Relaxed point defects in Li2SiMgTe4 (I-4)

Each is one defect in a periodic cell, named by the atoms that it adds and removes. Nearby atoms may have rearranged, and its site needn't be the most stable one. Unless it was free, the lattice is the bulk crystal's, which may come from another functional.

One Te vacancy (Li12Mg6Si6Te23, charge +2), loosely relaxed in r2SCAN+rVV10:
47
Lattice="-9.601 3.2003 -5.9212 -3.2003 9.601 5.9212 3.2003 9.601 -5.9212" pbc="T T T"
Li -6.438 9.535 -8.951
Li -6.445 16.058 -8.754
Mg -2.867 12.284 -8.303
Te -7.794 14.239 -7.392
Te -7.998 7.89 -7.285
Te -5.062 11.132 -7.237
Si -6.059 6.832 -6.338
Si -6.41 12.791 -5.881
Si -6.417 19.201 -5.888
Li -3.164 9.584 -5.751
Li -3.179 16.053 -5.827
Te -1.435 11.42 -4.496
Te -4.848 14.197 -4.511
Te -7.902 17.72 -4.51
Te -4.983 7.786 -4.394
Te 1.402 7.765 -4.425
Te -7.961 11.43 -4.447
Li -3.158 6.287 -3.016
Li -9.738 12.828 -3
Mg -6.299 16.01 -3.045
Li -3.229 19.22 -2.961
Mg -0.047 9.595 -2.944
Mg -6.488 9.688 -2.938
Li -3.161 12.792 -2.945
Te -1.851 8.091 -1.494
Te -4.648 11.106 -1.475
Te -8.208 14.542 -1.503
Te -1.761 14.551 -1.479
Te -1.737 1.742 -1.432
Te -4.625 4.747 -1.359
Te -8.123 8.123 -1.368
Te -11.036 11.131 -1.37
Te -4.692 17.53 -1.387
Li -0.367 18.869 -0.224
Li -6.364 12.793 -0.069
Li 0.02 12.82 -0.131
Si -3.12 3.259 0.032
Li -0.08 6.607 0.03
Si -3.234 9.606 -0.039
Si -3.235 15.978 -0.03
Te -1.659 11.059 1.286
Te -1.583 4.682 1.424
Te -8.097 11.107 1.382
Te -4.727 14.496 1.351
Te -4.672 8.202 1.472
Mg -3.206 12.717 2.808
Mg -3.146 6.42 2.947

One Te vacancy (Li12Mg6Si6Te23, charge -2), relaxed in r2SCAN+rVV10:
47
Lattice="-9.601 3.2003 -5.9212 -3.2003 9.601 5.9212 3.2003 9.601 -5.9212" pbc="T T T"
Li -6.326 9.405 -8.519
Te -4.941 11.725 -7.804
Te -7.931 14.381 -7.423
Te -7.802 7.586 -7.064
Li -3.2 9.792 -6.392
Si -6.385 12.881 -6.084
Li -9.581 9.484 -5.885
Li -9.562 16.057 -5.863
Li -3.25 16.104 -5.846
Si -6.293 6.017 -5.606
Li 2.857 9.126 -5.632
Te -4.668 7.895 -4.826
Te -1.603 11.324 -4.661
Te -7.726 11.28 -4.642
Te -4.917 14.256 -4.546
Te -7.878 17.775 -4.43
Te 1.318 7.53 -4.152
Mg -6.428 3.947 -3.565
Mg -6.192 9.424 -3.105
Li -3.219 6.504 -3.008
Li -9.698 6.562 -2.975
Mg -0.143 9.659 -3.029
Li -9.542 12.68 -3.028
Li -3.181 12.772 -3.022
Mg -6.421 15.951 -2.938
Te -4.936 5.035 -1.554
Te -7.998 8.043 -1.506
Te -4.632 11.063 -1.457
Te -1.725 8.093 -1.366
Te -8.063 14.339 -1.443
Te -1.739 14.474 -1.379
Te -4.524 17.374 -1.441
Te -11.196 11.356 -1.246
Te -1.455 1.493 -1.125
Si -3.263 3.272 -0.205
Si -3.192 9.601 0.009
Si -9.593 9.672 -0.04
Li -6.421 12.635 0.019
Si -3.276 15.817 0.114
Te -1.635 11.033 1.39
Te -1.848 4.763 1.479
Te -4.756 8.253 1.452
Te -4.764 14.341 1.537
Te -8.223 11.177 1.59
Mg -3.238 6.562 3.062
Li -6.319 9.776 3.1
Mg -3.128 12.622 3.11

One Te vacancy (Li12Mg6Si6Te23, charge +1, atomic moments summing to 0.5 μB), relaxed in r2SCAN+rVV10:
47
Lattice="-9.601 3.2003 -5.9212 -3.2003 9.601 5.9212 3.2003 9.601 -5.9212" pbc="T T T"
Li -6.621 9.448 -8.902
Li -6.368 16.029 -8.801
Mg -2.852 12.176 -8.204
Te -7.784 14.247 -7.413
Te -5.12 11.066 -7.243
Te -8.06 7.854 -7.149
Si -5.7 7.243 -6.649
Si -6.402 12.782 -5.899
Si -6.434 19.192 -5.874
Li -9.617 9.78 -5.827
Li -3.346 9.366 -5.683
Te -1.491 11.35 -4.572
Te -4.808 14.216 -4.594
Te 1.43 7.82 -4.516
Te -7.901 17.729 -4.459
Te -7.941 11.474 -4.407
Te -5.131 7.659 -4.247
Li -3.114 6.392 -3.004
Mg -0.039 9.593 -2.976
Li -3.17 12.777 -2.988
Mg -6.366 15.871 -3.033
Li -3.277 19.183 -2.992
Mg -6.422 9.722 -2.938
Li -9.691 12.885 -2.938
Te -1.77 1.739 -1.506
Te -1.773 14.535 -1.482
Te -4.597 4.714 -1.416
Te -1.784 8.12 -1.413
Te -8.129 8.159 -1.385
Te -11.034 11.093 -1.415
Te -4.64 11.159 -1.401
Te -8.201 14.546 -1.431
Te -4.748 17.486 -1.426
Li -0.335 18.905 -0.329
Li 0.042 12.83 -0.1
Si -3.246 15.999 -0.054
Si -3.141 3.216 0.007
Li -6.348 6.469 -0.005
Si -3.206 9.644 -0.002
Li -6.396 12.876 -0.019
Te -1.626 4.624 1.438
Te -8.132 11.118 1.392
Te -1.65 11.089 1.351
Te -4.708 14.542 1.378
Te -4.664 8.198 1.46
Mg -3.164 6.39 2.933
Mg -3.159 12.809 2.867

One Li vacancy (Li11Mg6Si6Te24, charge -1), relaxed in r2SCAN+rVV10:
47
Lattice="-9.601 3.2003 -5.9212 -3.2003 9.601 5.9212 3.2003 9.601 -5.9212" pbc="T T T"
Li -6.368 12.934 -11.683
Li -6.4 9.599 -8.883
Te -7.632 14.343 -7.499
Te -7.834 7.901 -7.323
Te -4.924 11.284 -7.346
Li -9.489 15.955 -6.059
Si -6.406 12.795 -5.961
Si -6.4 6.398 -5.87
Li -3.187 9.596 -5.942
Si 0.006 12.813 -5.875
Li -9.644 9.483 -5.796
Te -4.867 7.874 -4.496
Te 1.478 7.854 -4.474
Te -1.517 11.325 -4.5
Te -7.896 11.355 -4.508
Te -4.905 14.238 -4.507
Te -7.912 17.757 -4.512
Te -7.932 5.17 -4.322
Mg -6.443 3.251 -2.995
Li -9.626 12.781 -2.968
Li -3.211 12.789 -2.962
Mg -6.42 15.987 -2.971
Li -3.18 6.411 -2.949
Mg -6.467 9.541 -2.945
Mg 0.045 9.662 -2.902
Te -8.392 8.089 -1.587
Te -1.75 1.704 -1.403
Te -4.625 4.688 -1.42
Te -1.698 8.094 -1.392
Te -4.663 11.05 -1.442
Te -11.124 11.17 -1.361
Te -8.18 14.497 -1.411
Te -1.75 14.52 -1.44
Te -4.632 17.489 -1.447
Li -6.527 6.441 -0.15
Si -9.622 9.619 -0.036
Si -3.194 9.581 -0.013
Li -6.408 12.786 -0.011
Si -3.189 16.005 -0.002
Te -4.7 8.114 1.375
Te -8.128 11.054 1.423
Te -1.692 11.061 1.38
Te -4.689 14.548 1.416
Te -1.663 4.456 1.596
Mg -3.146 6.382 2.928
Li -6.377 9.608 2.935
Mg -3.183 12.797 2.976

One Mg vacancy (Li12Mg5Si6Te24, charge -2), relaxed in r2SCAN+rVV10:
47
Lattice="-9.601 3.2003 -5.9212 -3.2003 9.601 5.9212 3.2003 9.601 -5.9212" pbc="T T T"
Li -6.369 9.488 -8.982
Li -6.385 15.987 -8.85
Te -4.99 11.277 -7.396
Te -7.955 7.949 -7.338
Te -7.838 14.282 -7.289
Li -3.149 9.343 -6.23
Si -6.427 6.4 -6.021
Si -6.358 12.768 -5.855
Si -0.062 12.776 -5.917
Li -3.443 15.949 -5.684
Li -9.311 16.07 -5.608
Te -4.92 7.842 -4.551
Te -1.562 11.249 -4.581
Te -7.907 4.956 -4.53
Te 1.507 7.843 -4.487
Te -7.932 11.286 -4.512
Te -5.163 14.245 -4.265
Te -7.512 17.779 -4.25
Mg -6.409 3.185 -2.987
Li -3.257 6.353 -2.986
Mg -6.373 9.593 -2.97
Li -3.14 12.894 -3.03
Mg 0.008 9.609 -2.94
Li -9.481 12.832 -2.87
Mg -0.041 16.014 -2.91
Li -3.365 19.215 -2.936
Te -8.135 14.855 -1.693
Te -4.615 17.151 -1.678
Te -4.58 11.111 -1.464
Te -1.812 1.713 -1.45
Te -8.137 8.14 -1.405
Te -1.79 8.086 -1.429
Te -11.024 11.112 -1.439
Te -4.745 4.721 -1.337
Te -1.581 14.402 -1.275
Li -6.449 13.065 -0.326
Si -3.157 15.993 -0.061
Li -0.08 6.385 0.032
Si -3.211 9.604 0.019
Si -9.573 9.658 0.059
Te -7.995 11.241 1.284
Te -4.7 14.549 1.373
Te -1.773 4.604 1.469
Te -4.738 8.197 1.471
Te -1.687 10.995 1.479
Mg -3.224 12.802 2.927
Li -3.211 9.592 5.902

One Mg vacancy (Li12Mg5Si6Te24, charge -1, atomic moments summing to 0.6 μB), loosely relaxed in r2SCAN+rVV10:
47
Lattice="-9.601 3.2003 -5.9212 -3.2003 9.601 5.9212 3.2003 9.601 -5.9212" pbc="T T T"
Li -6.366 9.515 -8.949
Te -7.906 7.939 -7.358
Te -4.968 11.328 -7.376
Te -7.87 14.307 -7.334
Li -3.135 9.386 -6.217
Si -6.385 6.415 -6.011
Li 3.177 9.608 -5.928
Si -6.426 12.796 -5.9
Si -0.067 12.785 -5.905
Li -3.371 15.994 -5.719
Li -9.38 15.993 -5.635
Te -7.874 4.965 -4.553
Te -4.875 7.858 -4.564
Te -1.588 11.277 -4.566
Te 1.486 7.84 -4.489
Te -7.931 11.296 -4.522
Te -5.194 14.324 -4.326
Te -7.509 17.701 -4.305
Mg -6.386 3.216 -2.996
Li -9.572 6.38 -2.956
Li -3.26 6.361 -2.964
Mg -6.347 9.602 -2.993
Mg -0.034 9.601 -2.952
Li -3.17 12.885 -2.981
Mg -0.039 15.997 -2.908
Li -3.347 19.219 -2.914
Li -9.482 12.8 -2.841
Te -8.122 14.856 -1.716
Te -4.619 17.146 -1.686
Te -1.819 1.714 -1.428
Te -8.105 8.117 -1.442
Te -1.79 8.079 -1.414
Te -11.038 11.077 -1.389
Te -4.594 11.111 -1.442
Te -4.74 4.733 -1.329
Te -1.628 14.408 -1.281
Li -6.437 13.032 -0.31
Li -0.079 6.369 0.024
Si -9.513 9.629 0.026
Si -3.207 9.595 0.028
Si -3.194 15.977 -0.03
Te -7.995 11.208 1.305
Te -4.727 14.535 1.396
Te -1.765 4.603 1.472
Te -4.733 8.199 1.488
Te -1.693 10.986 1.501
Mg -3.234 12.797 2.95

One Si vacancy (Li12Mg6Si5Te24, charge -4), relaxed in r2SCAN+rVV10:
47
Lattice="-9.601 3.2003 -5.9212 -3.2003 9.601 5.9212 3.2003 9.601 -5.9212" pbc="T T T"
Li -6.444 12.769 -11.513
Mg -3.211 12.566 -8.882
Li -6.583 16.028 -8.914
Li -6.183 9.6 -8.827
Te -7.841 7.889 -7.395
Te -4.962 11.353 -7.381
Te -7.889 14.427 -7.351
Li -3.388 9.707 -6.064
Li -9.524 9.73 -5.966
Si -6.41 6.377 -5.947
Li -9.467 15.921 -5.898
Si -6.351 19.131 -5.911
Li -3.294 15.805 -5.799
Te -1.588 11.423 -4.593
Te -4.953 7.864 -4.514
Te -8.028 11.325 -4.516
Te -7.837 4.971 -4.412
Te -4.847 14.172 -4.402
Te -7.766 17.695 -4.43
Te 1.411 7.82 -4.22
Mg -6.637 9.641 -3.081
Li -3.202 6.427 -3.028
Li -9.647 12.595 -2.955
Mg -6.125 15.942 -2.981
Li -3.202 19.189 -2.963
Mg -0.018 9.914 -2.874
Li -3.101 13 -2.904
Te -4.635 4.666 -1.559
Te -4.605 11.038 -1.584
Te -8.207 14.56 -1.57
Te -1.766 8.156 -1.511
Te -1.72 1.668 -1.358
Te -8.152 8.009 -1.406
Te -4.626 17.571 -1.27
Te -11.128 11.084 -1.246
Te -1.626 14.543 -1.23
Li -6.378 12.82 -0.336
Si -3.239 3.234 -0.038
Si -3.245 9.573 -0.049
Si -3.16 16.051 0.098
Te -1.701 4.763 1.268
Te -7.966 11.069 1.268
Te -4.724 8.086 1.396
Te -1.752 10.981 1.441
Te -4.736 14.498 1.363
Mg -3.164 6.393 2.984
Mg -3.214 12.774 2.956

One Si vacancy (Li12Mg6Si5Te24, charge -3, atomic moments summing to 0.6 μB), relaxed in r2SCAN+rVV10:
47
Lattice="-9.601 3.2003 -5.9212 -3.2003 9.601 5.9212 3.2003 9.601 -5.9212" pbc="T T T"
Li -6.4 12.759 -11.625
Li -6.22 9.62 -8.789
Mg -3.198 12.584 -8.8
Li -6.487 15.859 -8.729
Te -7.851 7.86 -7.399
Te -4.926 11.307 -7.294
Te -7.934 14.318 -7.102
Si -6.411 6.359 -5.957
Li -3.287 9.668 -6.026
Si -0.013 12.788 -5.892
Li -3.271 15.906 -5.89
Li -9.565 15.986 -5.819
Te -8.069 11.367 -4.714
Te -4.952 7.844 -4.529
Te -1.531 11.374 -4.488
Te -4.842 14.242 -4.542
Te -7.771 17.773 -4.468
Te -7.819 4.921 -4.418
Te 1.457 7.834 -4.275
Mg -6.562 9.741 -3.213
Mg -6.155 15.965 -3.061
Li -3.24 6.396 -3.028
Li -9.596 12.691 -3.049
Li -3.153 13.005 -2.981
Li -3.212 19.197 -2.966
Mg 0.017 9.787 -2.787
Te -4.632 11.086 -1.584
Te -8.169 14.568 -1.576
Te -4.598 4.646 -1.476
Te -8.138 8.143 -1.504
Te -1.826 8.111 -1.49
Te -11.076 11.136 -1.351
Te -1.729 1.65 -1.346
Te -1.666 14.556 -1.285
Te -4.628 17.547 -1.315
Li -6.386 12.842 -0.246
Si -3.284 9.584 -0.063
Li -0.034 6.402 -0.03
Si -9.548 9.605 -0.024
Si -3.165 16.06 0.081
Te -7.984 11.101 1.298
Te -1.671 4.621 1.437
Te -4.743 8.1 1.385
Te -1.81 10.996 1.432
Te -4.727 14.53 1.381
Mg -3.17 6.41 2.968
Mg -3.256 12.772 2.968

One interstitial Te atom (Li12Mg6Si6Te25, charge -2), loosely relaxed in r2SCAN+rVV10:
49
Lattice="-9.601 3.2003 -5.9212 -3.2003 9.601 5.9212 3.2003 9.601 -5.9212" pbc="T T T"
Li -6.458 9.658 -8.962
Te -7.582 14.129 -7.664
Te -4.847 11.178 -7.353
Te -7.853 7.991 -7.339
Li -3.278 15.864 -6.052
Si -6.337 12.708 -6.017
Li -8.75 15.853 -6.021
Si -6.378 6.5 -5.939
Si -6.322 19.082 -5.788
Li -3.214 9.651 -5.699
Te 1.586 7.991 -4.686
Te -8.07 11.396 -4.746
Te -7.898 4.987 -4.595
Te -4.88 14.203 -4.595
Te -5.036 7.964 -4.382
Te -1.497 11.46 -4.391
Te -7.846 17.692 -4.346
Li -9.567 6.508 -3.131
Mg -6.447 3.185 -3.026
Mg -0.03 9.527 -3.003
Mg -6.682 9.753 -2.982
Li -3.25 6.563 -2.923
Mg -6.258 15.942 -2.895
Li -3.416 12.703 -2.835
Li -9.247 12.742 -2.742
Te -1.95 14.703 -1.625
Te -1.774 1.932 -1.475
Te -4.697 4.726 -1.523
Te -8.172 8.021 -1.403
Te -1.788 8.194 -1.443
Te -5.21 11.358 -1.43
Te -10.878 11.044 -1.293
Te -7.993 14.557 -1.25
Te -4.746 17.668 -1.341
Li -0.172 6.42 -0.181
Si -3.282 3.285 -0.007
Si -3.27 16.149 -0.002
Si -3.433 9.752 0.061
Te -1.717 12.393 0.264
Li -6.466 12.908 0.315
Te -4.99 7.905 1.336
Te -1.773 4.751 1.419
Te -4.694 14.756 1.517
Te -8.068 10.959 1.57
Te -2.088 10.287 2.451
Mg -3.025 12.901 2.773
Mg -3.155 6.661 2.899
Li -6.259 9.538 3.032
Li -3.118 9.773 5.587

One interstitial Te atom (Li12Mg6Si6Te25, charge -1, atomic moments summing to 0.5 μB), relaxed in r2SCAN+rVV10:
49
Lattice="-9.601 3.2003 -5.9212 -3.2003 9.601 5.9212 3.2003 9.601 -5.9212" pbc="T T T"
Li -6.504 9.678 -8.909
Te -7.593 14.138 -7.519
Te -7.886 7.939 -7.352
Te -4.857 11.187 -7.33
Li -8.69 16.163 -6.176
Si -6.408 6.434 -5.964
Li -3.406 15.767 -6.032
Si -6.304 12.697 -5.929
Si -0.046 12.837 -5.885
Li -3.255 9.659 -5.693
Te -7.875 4.938 -4.55
Te -7.974 11.322 -4.632
Te 1.474 8.021 -4.539
Te -5 7.868 -4.436
Te -1.513 11.425 -4.386
Te -4.87 14.126 -4.413
Te -7.81 17.876 -4.36
Li -9.532 6.431 -3.071
Mg -6.387 3.167 -2.98
Mg -6.57 9.613 -2.964
Li -9.414 12.816 -2.966
Li -3.273 6.452 -2.935
Mg -0.085 9.606 -2.853
Mg -6.287 16.042 -2.941
Li -3.18 12.711 -2.647
Te -1.938 14.927 -1.637
Te -1.715 1.924 -1.465
Te -4.687 4.702 -1.427
Te -1.792 8.039 -1.378
Te -8.215 8.065 -1.375
Te -4.887 11.074 -1.387
Te -8.094 14.575 -1.442
Te -4.782 17.764 -1.371
Te -10.903 11.174 -1.334
Li -0.086 6.321 -0.026
Si -3.535 9.36 0.025
Li -6.413 12.9 -0.006
Si -3.33 16.259 0.005
Si -9.503 9.645 0.103
Te -1.642 12.613 0.179
Te -5.059 7.81 1.371
Te -4.798 14.733 1.372
Te -1.76 4.674 1.518
Te -7.964 11.098 1.461
Te -2.253 10.315 2.052
Mg -3.088 12.965 2.663
Mg -3.082 6.679 2.905
Li -6.271 9.618 3.01
Li -3.235 9.726 5.783

One interstitial Mg atom (Li12Mg7Si6Te24, charge +1, atomic moments summing to 0.5 μB), relaxed in r2SCAN+rVV10:
49
Lattice="-9.601 3.2003 -5.9212 -3.2003 9.601 5.9212 3.2003 9.601 -5.9212" pbc="T T T"
Li -6.388 16.002 -8.852
Li -6.38 9.669 -8.627
Te -7.854 7.828 -7.389
Te -7.783 14.36 -7.254
Te -4.888 11.354 -7.225
Si -6.449 6.358 -5.904
Li -3.214 15.99 -5.866
Li -3.252 9.597 -5.819
Li 3.121 9.743 -5.807
Si -6.378 12.827 -5.842
Te -4.933 7.786 -4.496
Te -7.912 11.339 -4.505
Te -1.432 11.311 -4.515
Te -7.91 4.934 -4.431
Te -4.911 14.282 -4.399
Te -7.837 17.81 -4.429
Te 1.452 7.896 -4.333
Li -3.146 12.734 -3.057
Li -9.664 12.809 -3.071
Mg -6.383 9.592 -2.996
Li -3.262 19.16 -2.951
Mg -6.358 3.213 -2.913
Li -3.251 6.356 -2.939
Mg -0.003 9.725 -2.79
Mg -6.447 15.907 -2.793
Te -1.779 1.64 -1.46
Te -1.776 8.091 -1.451
Te -4.615 11.099 -1.499
Te -1.661 14.457 -1.524
Te -8.121 8.097 -1.422
Te -11.071 11.049 -1.426
Te -8.275 14.414 -1.421
Te -4.805 17.589 -1.41
Te -4.642 4.7 -1.335
Li 0.046 6.409 -0.108
Li -6.407 12.762 -0.127
Si -3.16 3.161 -0.019
Si -9.476 9.617 0.013
Si -3.221 9.596 -0.046
Li -0.014 12.695 0.011
Si -3.397 15.995 0.02
Mg -0.098 16.006 0.054
Te -1.563 4.587 1.315
Te -4.719 8.187 1.415
Te -1.758 11.048 1.397
Te -8.042 11.106 1.41
Te -4.881 14.455 1.421
Mg -3.171 6.307 2.669
Mg -3.287 12.789 2.924

One interstitial Si atom (Li12Mg6Si7Te24, charge +4), relaxed in r2SCAN+rVV10:
49
Lattice="-9.601 3.2003 -5.9212 -3.2003 9.601 5.9212 3.2003 9.601 -5.9212" pbc="T T T"
Li -6.345 9.522 -8.548
Te -4.954 11.422 -7.395
Te -8.024 7.878 -7.259
Te -7.723 14.402 -7.293
Li -3.594 9.569 -5.977
Si -0.015 9.57 -6.01
Si -6.406 6.456 -5.919
Si -6.341 12.839 -5.87
Li -9.574 15.949 -5.9
Li -9.62 9.656 -5.742
Te 1.358 7.962 -4.604
Te -1.398 11.178 -4.612
Te -7.864 5.009 -4.494
Te -7.847 11.426 -4.472
Te -4.801 14.312 -4.506
Te -8.107 17.937 -4.547
Te -4.979 7.872 -4.428
Mg -6.739 15.908 -3.409
Li -3.202 6.404 -3.082
Mg -6.377 3.271 -2.99
Li -9.524 6.412 -2.979
Mg -6.476 9.618 -2.897
Li -9.401 12.877 -2.846
Li -3.404 12.867 -2.761
Mg 0.009 9.614 -2.478
Te -10.966 11.156 -1.53
Te -4.62 4.763 -1.444
Te -1.793 7.939 -1.4
Te -8.231 8.117 -1.387
Te -4.612 11.002 -1.393
Te -1.675 14.44 -1.423
Te -8.02 14.651 -1.355
Te -4.595 17.479 -1.383
Te -1.807 1.671 -1.348
Li -6.426 6.474 -0.084
Li -6.431 12.674 -0.075
Si -3.196 3.4 0.019
Si -3.189 9.5 0.003
Si -9.657 9.644 -0.025
Li -12.435 12.818 -0.019
Si -3.217 15.756 -0.017
Te -4.709 8.086 1.408
Te -1.564 10.853 1.376
Te -8.172 11.071 1.42
Te -4.731 14.437 1.426
Te -1.711 4.618 1.552
Mg -2.858 12.824 2.638
Li -6.399 9.618 2.664
Mg -3.188 6.465 2.992

Te in place of one Li atom (Li11Mg6Si6Te25, charge +1), relaxed in r2SCAN+rVV10:
48
Lattice="-9.601 3.2003 -5.9212 -3.2003 9.601 5.9212 3.2003 9.601 -5.9212" pbc="T T T"
Li -6.273 9.603 -8.893
Te -7.774 7.988 -7.36
Te -4.964 11.383 -7.416
Te -7.812 14.35 -7.363
Li -3.208 9.66 -6.083
Si -6.285 6.526 -5.913
Li -9.605 9.597 -5.899
Si -6.417 12.804 -5.938
Si -0.139 12.946 -5.89
Li -3.246 15.978 -5.906
Si -6.285 19.061 -5.863
Te -7.852 5.075 -4.675
Te -1.552 11.345 -4.577
Te -4.775 7.983 -4.532
Te -7.899 11.36 -4.495
Te -4.901 14.215 -4.507
Te -7.914 17.696 -4.539
Te 1.247 7.604 -4.409
Mg -6.475 3.296 -3.086
Li -9.567 6.381 -3.062
Li -3.205 6.464 -2.965
Mg -6.342 9.636 -2.967
Li -3.226 12.745 -3.001
Mg -6.419 15.949 -3.004
Li -3.145 19.073 -2.958
Mg -0.039 9.744 -2.919
Li -9.517 12.862 -2.905
Mg -0.103 16.021 -2.921
Te -1.979 1.896 -1.536
Te -4.726 4.781 -1.487
Te -8.096 8.053 -1.484
Te -10.862 10.915 -1.484
Te -4.66 17.436 -1.46
Te -1.713 8.123 -1.436
Te -4.628 11.125 -1.379
Te -1.788 14.416 -1.418
Te -8.089 14.534 -1.361
Te -0.563 18.668 -0.395
Si -3.394 15.787 -0.079
Si -3.183 9.596 -0.006
Li -0.022 12.721 0.011
Li -6.474 12.689 0.052
Te -4.697 8.127 1.35
Te -1.777 4.674 1.46
Te -8.122 10.954 1.535
Te -1.686 10.988 1.481
Te -4.784 14.439 1.496
Mg -3.081 12.81 3.008

Te in place of one Li atom (Li11Mg6Si6Te25, charge -1), loosely relaxed in r2SCAN+rVV10:
48
Lattice="-9.601 3.2003 -5.9212 -3.2003 9.601 5.9212 3.2003 9.601 -5.9212" pbc="T T T"
Li -6.428 9.615 -8.949
Te -7.884 7.959 -7.365
Te -5.001 11.318 -7.393
Te -7.838 14.321 -7.44
Li -3.198 9.649 -6.023
Si -6.437 12.817 -5.974
Si -6.459 6.489 -5.875
Si -0.05 12.832 -5.935
Li -2.958 15.715 -5.755
Si -6.026 18.827 -5.734
Te -4.902 7.983 -4.567
Te -1.577 11.379 -4.538
Te -7.989 11.497 -4.481
Te -4.958 14.227 -4.481
Te -7.862 17.672 -4.465
Te -7.977 5.188 -4.411
Te 1.33 7.783 -4.42
Mg -6.561 3.242 -3.09
Li -3.285 6.47 -2.997
Li -9.729 6.637 -2.962
Mg -6.524 9.594 -2.99
Mg -0.077 9.638 -2.989
Li -3.207 12.832 -2.958
Li -10.013 12.985 -2.863
Mg -6.489 15.871 -2.853
Mg -0.216 16.403 -2.761
Li -3.124 19.22 -2.758
Te -10.16 10.263 -1.882
Te -4.674 4.625 -1.562
Te -4.748 11.15 -1.524
Te -1.832 8.159 -1.443
Te -1.81 14.58 -1.415
Te -4.7 17.424 -1.414
Te -7.832 7.734 -1.315
Te -8.306 14.45 -1.334
Te -1.668 1.695 -1.208
Te -12.074 12.083 -1.119
Li 0.037 12.863 -0.164
Si -3.298 9.682 -0.077
Li -0.096 6.43 0.037
Li -6.5 12.719 0.012
Si -3.319 15.939 0.098
Te -1.779 11.215 1.224
Te -4.844 8.272 1.311
Te -1.99 4.812 1.5
Te -4.848 14.467 1.461
Te -8.081 10.982 1.574
Mg -3.256 12.77 3.011

Te in place of one Li atom (Li11Mg6Si6Te25, charge +2, atomic moments summing to 0.6 μB), relaxed in r2SCAN+rVV10:
48
Lattice="-9.601 3.2003 -5.9212 -3.2003 9.601 5.9212 3.2003 9.601 -5.9212" pbc="T T T"
Li -6.309 9.569 -8.911
Mg -3.245 12.763 -8.916
Te -7.824 7.946 -7.374
Te -4.996 11.307 -7.382
Te -7.826 14.321 -7.361
Si -6.323 6.477 -5.998
Li -3.241 9.6 -6.008
Si -6.418 12.793 -5.934
Si -0.159 12.94 -5.881
Li -3.228 15.992 -5.914
Si -6.286 19.034 -5.844
Te -7.857 5.053 -4.551
Te -1.574 11.357 -4.562
Te -4.895 7.871 -4.489
Te -7.914 11.351 -4.514
Te -4.887 14.211 -4.533
Te -7.909 17.675 -4.519
Te 1.314 7.696 -4.432
Li -9.66 6.408 -3.006
Li -3.194 6.458 -2.973
Mg -6.373 9.662 -2.959
Li -9.54 12.827 -2.955
Li -3.24 12.764 -2.983
Mg -6.4 15.922 -3.005
Mg -0.062 15.982 -2.977
Li -3.181 19.115 -2.981
Mg -0.079 9.742 -2.904
Te -1.967 1.905 -1.523
Te -4.71 4.762 -1.516
Te -8.114 8.053 -1.495
Te -10.862 10.906 -1.466
Te -4.669 17.47 -1.475
Te -1.745 8.111 -1.435
Te -4.634 11.12 -1.378
Te -1.757 14.437 -1.438
Te -8.118 14.483 -1.392
Te -0.294 18.938 -0.243
Si -3.32 15.869 -0.133
Li -0.008 6.417 -0.009
Si -3.197 9.59 -0.001
Li -0.019 12.716 0.007
Li -6.426 12.736 0.052
Te -1.747 4.671 1.406
Te -4.699 8.134 1.395
Te -8.099 10.974 1.478
Te -1.692 10.986 1.465
Te -4.717 14.553 1.464
Mg -3.115 12.817 2.924

Te in place of one Mg atom (Li12Mg5Si6Te25, charge +1, atomic moments summing to 0.6 μB), relaxed in r2SCAN+rVV10:
48
Lattice="-9.601 3.2003 -5.9212 -3.2003 9.601 5.9212 3.2003 9.601 -5.9212" pbc="T T T"
Mg -3.206 12.786 -8.875
Li -6.442 16.05 -8.866
Li -6.408 9.562 -8.824
Te -7.789 14.253 -7.399
Te -7.804 7.861 -7.268
Te -4.881 11.205 -7.337
Si -6.359 12.734 -6.015
Li -9.58 9.617 -5.882
Si -0.018 12.775 -5.905
Li -3.208 9.521 -5.811
Si -6.434 6.409 -5.749
Te -8.097 17.921 -4.825
Te -4.713 14.23 -4.74
Te 1.54 7.845 -4.493
Te -1.518 11.348 -4.463
Te -7.848 11.43 -4.481
Te -7.969 4.946 -4.403
Te -4.901 7.823 -4.353
Te -6.812 15.7 -3.363
Mg -0.003 9.569 -2.971
Li -9.545 12.919 -2.997
Li -3.154 6.383 -2.888
Mg -6.362 9.684 -2.936
Li -3.204 12.819 -2.931
Li -3.257 19.113 -2.938
Te -8.178 8.178 -1.492
Te -11.042 11.208 -1.519
Te -1.764 14.541 -1.475
Te -1.815 1.651 -1.416
Te -4.639 4.668 -1.426
Te -1.741 8.122 -1.379
Te -4.626 11.156 -1.375
Te -4.684 17.423 -1.351
Te -8.22 14.331 -1.065
Li -6.267 6.595 -0.186
Li -0.076 12.7 -0.203
Si -9.577 9.731 -0.121
Li -0.01 0.018 -0.005
Si -3.165 9.649 0.019
Si -3.166 15.973 0.043
Li -6.251 12.747 0.227
Te -1.715 4.635 1.413
Te -4.681 8.212 1.419
Te -1.675 11.114 1.427
Te -8.116 11.011 1.456
Te -4.621 14.569 1.538
Mg -3.191 6.428 2.92
Mg -3.188 12.761 3.064
